Relaxed crystal structures

Sc3GaO6 (Ia-3), no spin, relaxed in r2SCAN+rVV10:
{"group": "Ia-3", "cell": {"a": 9.677}, "sites": [["Ga", "8b", 0.25, 0.25, 0.25], ["Sc", "24d", 0.962, 0, 0.25], ["O", "48e", 0.3875, 0.1598, 0.3795]]}

Sc2O3 (Ia-3), no spin, relaxed in r2SCAN+rVV10:
{"group": "Ia-3", "cell": {"a": 9.814}, "sites": [["Sc", "8b", 0.25, 0.25, 0.25], ["Sc", "24d", 0.9642, 0, 0.25], ["O", "48e", 0.3917, 0.1546, 0.3811]]}

Sc2O3 (R-3), no spin, relaxed in r2SCAN+rVV10:
{"group": "R-3", "cell": {"a": 8.874, "c": 10.436}, "sites": [["Sc", "18f", 0.0408, 0.2664, 0.2079], ["Sc", "3a", 0, 0, 0], ["Sc", "3b", 0, 0, 0.5], ["O", "18f", 0.0232, 0.2151, 0.3998], ["O", "18f", 0.0273, 0.1891, 0.8722]]}
